Relaxed structures: P4/mmm K2PtCl4(001) on P3221 SiO2(01-11)

2 cells of K2PtCl4(001) on 3 of SiO2(01-11), with [110] along [10-1-1]; the film is strained by +4.9% and −1.9% in the plane and −0.8% along its normal. The learned potential PET-MAD placed the film on the substrate, for up to three pairs of terminations. DFT then relaxed up to 6 Å on each side of the interface, with the rest of the substrate held and the rest of the film rigid, and the same atoms of each slab alone.

The interface (40 Cl, 20 K, 108 O, 10 Pt and 54 Si atoms), relaxed in r2SCAN+rVV10:
232
Lattice="7.311 6.8404 0 -7.311 6.8404 0 0 0 53.76" pbc="T T F"
O -1.329 5.478 6.5
O 3.545 5.478 6.5
O 1.108 12.318 6.5
O -3.066 3.472 7.299
O 1.808 3.472 7.299
O -0.629 10.313 7.299
Si -2.143 4.816 7.615
Si 2.731 4.816 7.615
Si 0.294 11.656 7.615
O -0.113 1.616 7.765
O -2.55 8.456 7.765
O 2.324 8.456 7.765
Si 1.31 2.265 8.185
Si -1.127 9.106 8.185
Si 3.747 9.106 8.185
O -5.008 7.83 8.313
O -0.134 7.83 8.313
O 4.74 7.83 8.313
O -3.228 5.864 8.403
O 1.646 5.864 8.403
O -0.791 12.705 8.403
Si -3.504 7.403 8.47
Si 1.37 7.403 8.47
Si 6.244 7.403 8.47
O -1.294 4.306 8.972
O 3.58 4.306 8.972
O 1.143 11.146 8.972
O 1.1 2.708 9.745
O -1.337 9.549 9.745
O 3.537 9.549 9.745
O -0.722 0.84 10.416
O -3.159 7.68 10.416
O 1.715 7.68 10.416
Si -1.28 4.703 10.504
Si 3.594 4.703 10.504
Si 1.157 11.543 10.504
O -5.162 5.973 10.787
O -0.288 5.973 10.787
O 4.586 5.973 10.787
Si 0.173 2.236 10.938
Si -2.264 9.077 10.938
Si 2.61 9.077 10.938
O -2.695 5.136 11.139
O 2.179 5.136 11.139
O -0.258 11.976 11.139
O -0.857 3.386 11.367
Si -3.714 6.329 11.358
Si 1.16 6.329 11.358
Si 6.034 6.329 11.358
O -3.294 10.226 11.367
O 1.58 10.226 11.367
O 1.107 1.922 12.193
O -1.33 8.762 12.193
O 3.544 8.762 12.193
O -3.767 6.646 12.934
O 1.107 6.646 12.934
O 5.981 6.646 12.934
Si 1.132 2.183 13.789
Si -1.305 9.024 13.789
Si 3.569 9.024 13.789
O -0.762 5.115 13.937
O 4.112 5.115 13.937
O 1.675 11.955 13.937
O -2.782 3.445 14.109
O 2.092 3.444 14.109
O -0.345 10.285 14.109
Si -4.701 6.402 14.224
Si 0.173 6.402 14.224
Si 5.047 6.402 14.224
O -0.345 2.519 14.339
O -2.782 9.36 14.339
O 2.092 9.36 14.339
O -5.636 7.689 14.511
O -0.762 7.689 14.511
O 4.112 7.689 14.511
Si -1.305 3.78 14.66
Si 3.569 3.78 14.66
Si 1.132 10.621 14.66
O -3.767 6.158 15.515
O 1.107 6.158 15.515
O 5.981 6.158 15.515
O -1.33 4.042 16.255
O 3.544 4.042 16.255
O 1.107 10.882 16.255
Si -3.742 6.419 17.11
Si 1.132 6.419 17.11
Si 6.006 6.419 17.11
O 1.675 2.51 17.259
O -0.762 9.351 17.259
O 4.112 9.351 17.259
O -0.345 0.84 17.431
O -2.782 7.68 17.431
O 2.092 7.68 17.431
Si -2.264 3.797 17.546
Si 2.61 3.797 17.546
Si 0.173 10.638 17.546
O -5.219 6.755 17.661
O -0.345 6.755 17.661
O 4.529 6.755 17.661
O -3.199 5.085 17.833
O 1.675 5.085 17.833
O -0.762 11.925 17.833
Si 1.132 1.176 17.981
Si -1.305 8.016 17.981
Si 3.569 8.016 17.981
O -1.33 3.553 18.836
O 3.544 3.553 18.836
O 1.107 10.393 18.836
O 1.107 1.437 19.577
O -1.33 8.277 19.577
O 3.544 8.277 19.577
O 6.425 6.845 20.341
Si -1.296 3.869 20.416
Si 3.58 3.865 20.42
O 1.611 6.742 20.356
Si 1.165 10.707 20.436
O -0.285 5.071 20.624
O 4.538 5.11 20.628
O -5.108 5.104 20.666
Si 0.148 1.123 20.813
Si 2.536 7.997 20.796
O -3.07 6.803 20.938
O -0.342 11.119 20.853
O -2.737 4.176 21.022
O 2.112 4.162 20.988
Si -2.068 8.064 20.997
O 1.662 9.317 21.096
Si 1.155 5.475 21.244
Si -1.32 12.361 21.194
O -0.76 2.503 21.346
O -3.131 9.406 21.398
Si -3.725 5.399 21.455
O -6.219 7.531 22.019
O 3.406 7.543 22.053
O -0.962 8.037 22.153
O 5.966 5.978 22.709
O 1.112 5.842 22.784
O -3.896 5.469 23.058
O 1.194 11.016 23.1
Si -1.172 2.789 23.25
O -0.892 4.327 23.267
Si -3.496 9.641 23.352
O 2.292 2.392 23.495
O 4.208 4.299 23.519
O 4.635 9.244 23.48
Si 1.244 1.168 23.574
Si 3.608 7.97 23.607
Si -1.06 8.055 23.819
O -0.191 1.772 23.972
Si -5.216 5.229 24.012
O -2.627 8.477 23.989
Si 0.212 5.325 24.092
Si 5.248 5.503 24.149
O 2.234 8.589 24.152
Si 1.274 9.877 24.326
O -0.754 6.623 24.408
O -5.676 6.721 24.431
O 4.206 6.754 24.432
O -0.181 9.222 24.474
O 0.954 4.618 25.22
O -1.035 11.909 25.196
O 2.071 11.004 25.266
K 0.149 12.03 27.595
K 0.54 5.075 27.749
Cl -5.311 6.941 29.367
Cl -1.239 6.95 29.4
Cl 2.083 7.032 29.423
Pt 0.382 8.6 29.412
Cl -1.315 10.168 29.444
Cl 1.996 10.25 29.352
Pt 0.382 1.744 29.501
Cl -1.243 3.389 29.531
Cl 5.991 7.021 29.463
Cl 2.087 3.307 29.564
K -3.248 8.508 31.336
K 4.011 8.654 31.336
K 0.373 12.019 31.443
K 0.42 5.209 31.483
Pt 0.393 1.765 33.439
Cl -1.311 3.345 33.436
Cl 2.037 3.407 33.441
Cl -5.218 7.022 33.438
Cl -1.254 6.966 33.437
Cl 2.093 7.022 33.438
Cl 6.057 6.966 33.437
Pt 0.393 8.606 33.439
Cl -1.311 10.186 33.436
Cl 2.037 10.247 33.441
K 0.387 5.186 35.446
K -3.262 8.602 35.448
K 4.049 8.602 35.448
K 0.387 12.027 35.446
Pt 0.393 1.765 37.457
Cl -1.311 3.345 37.454
Cl 2.037 3.407 37.459
Cl -5.218 7.022 37.456
Cl -1.254 6.966 37.454
Cl 2.093 7.022 37.456
Cl 6.057 6.966 37.454
Pt 0.393 8.606 37.457
Cl -1.311 10.186 37.454
Cl 2.037 10.247 37.459
K 0.387 5.186 39.464
K -3.262 8.602 39.465
K 4.049 8.602 39.465
K 0.387 12.027 39.464
Pt 0.393 1.765 41.474
Cl -1.311 3.345 41.471
Cl 2.037 3.407 41.477
Cl -5.218 7.022 41.473
Cl -1.254 6.966 41.472
Cl 2.093 7.022 41.473
Cl 6.057 6.966 41.472
Pt 0.393 8.606 41.474
Cl -1.311 10.186 41.471
Cl 2.037 10.247 41.477
K -3.265 8.607 43.421
K 4.046 8.607 43.421
K 0.389 5.186 43.545
K 0.389 12.026 43.545
Pt 0.387 1.765 45.477
Cl -1.28 3.377 45.506
Cl 2.048 3.38 45.519
Cl -5.255 6.996 45.504
Cl -1.276 6.989 45.503
Cl 2.056 6.996 45.504
Cl 6.035 6.989 45.503
Pt 0.387 8.605 45.477
Cl -1.28 10.218 45.506
Cl 2.048 10.22 45.519
K -3.268 8.606 47.145
K 4.043 8.606 47.145

The strained slab of P4/mmm K2PtCl4(001) alone (40 Cl, 20 K and 10 Pt atoms), relaxed in r2SCAN+rVV10:
70
Lattice="7.311 6.8404 0 -7.311 6.8404 0 0 0 33.6" pbc="T T F"
K 0.395 5.196 7.107
K 0.395 12.037 7.107
Pt 0.4 1.774 8.841
Cl -1.26 3.385 8.828
Cl 2.059 3.384 8.821
Cl -5.252 7.003 8.825
Cl -1.26 7.004 8.83
Cl 2.059 7.003 8.824
Cl 6.051 7.004 8.832
Pt 0.399 8.614 8.84
Cl -1.26 10.225 8.827
Cl 2.059 10.225 8.821
K -3.258 8.616 10.74
K 4.052 8.616 10.741
K 0.403 5.194 10.881
K 0.404 12.034 10.881
Pt 0.404 1.776 12.833
Cl -1.3 3.356 12.83
Cl 2.049 3.417 12.836
Cl -5.206 7.032 12.832
Cl -1.242 6.976 12.831
Cl 2.105 7.032 12.832
Cl 6.069 6.976 12.831
Pt 0.404 8.616 12.833
Cl -1.3 10.196 12.83
Cl 2.049 10.257 12.836
K 0.399 5.196 14.841
K -3.251 8.612 14.842
K 4.061 8.612 14.842
K 0.399 12.037 14.841
Cl -1.3 3.356 16.848
Cl -5.206 7.032 16.85
Cl -1.242 6.976 16.849
Cl 2.105 7.032 16.85
Cl 6.069 6.976 16.849
Cl -1.3 10.196 16.848
Pt 0.404 1.776 16.851
Cl 2.049 3.417 16.853
Pt 0.404 8.616 16.851
Cl 2.049 10.257 16.853
K 0.399 5.196 18.858
K -3.251 8.612 18.86
K 4.061 8.612 18.86
K 0.399 12.037 18.858
Pt 0.404 1.776 20.869
Cl -1.3 3.356 20.866
Cl 2.049 3.417 20.871
Cl -5.206 7.032 20.867
Cl -1.242 6.976 20.866
Cl 2.105 7.032 20.867
Cl 6.069 6.976 20.866
Pt 0.404 8.616 20.869
Cl -1.3 10.196 20.866
Cl 2.049 10.257 20.871
K -3.253 8.617 22.815
K 4.058 8.617 22.815
K 0.401 5.196 22.939
K 0.401 12.036 22.939
Pt 0.399 1.775 24.872
Cl -1.268 3.388 24.9
Cl 2.059 3.39 24.913
Cl -5.243 7.006 24.898
Cl -1.264 6.999 24.897
Cl 2.068 7.006 24.898
Cl 6.047 7 24.897
Pt 0.399 8.615 24.872
Cl -1.268 10.228 24.9
Cl 2.059 10.231 24.913
K -3.256 8.616 26.539
K 4.055 8.616 26.539
